Relaxed crystal structures

WPd2Ag (P63/mmc), relaxed in r2SCAN:
{"group": "P6_3/mmc", "cell": {"a": 2.821, "c": 18.158}, "sites": [["Ag", "2a", 0, 0, 0], ["W", "2d", "1/3", "2/3", 0.75], ["Pd", "4f", "1/3", "2/3", 0.1312]]}

Pd2CuAg (P4/mmm), relaxed in r2SCAN:
{"group": "P4/mmm", "cell": {"a": 2.828, "c": 14.656}, "sites": [["Pd", "1a", 0, 0, 0], ["Cu", "2h", 0.5, 0.5, 0.1132], ["Pd", "2g", 0, 0, 0.2255], ["Ag", "2h", 0.5, 0.5, 0.3632], ["Pd", "1b", 0, 0, 0.5]]}

Pd2CuAg (P63/mmc), relaxed in r2SCAN:
{"group": "P6_3/mmc", "cell": {"a": 2.777, "c": 17.62}, "sites": [["Ag", "2a", 0, 0, 0], ["Cu", "2d", "1/3", "2/3", 0.75], ["Pd", "4f", "1/3", "2/3", 0.1333]]}
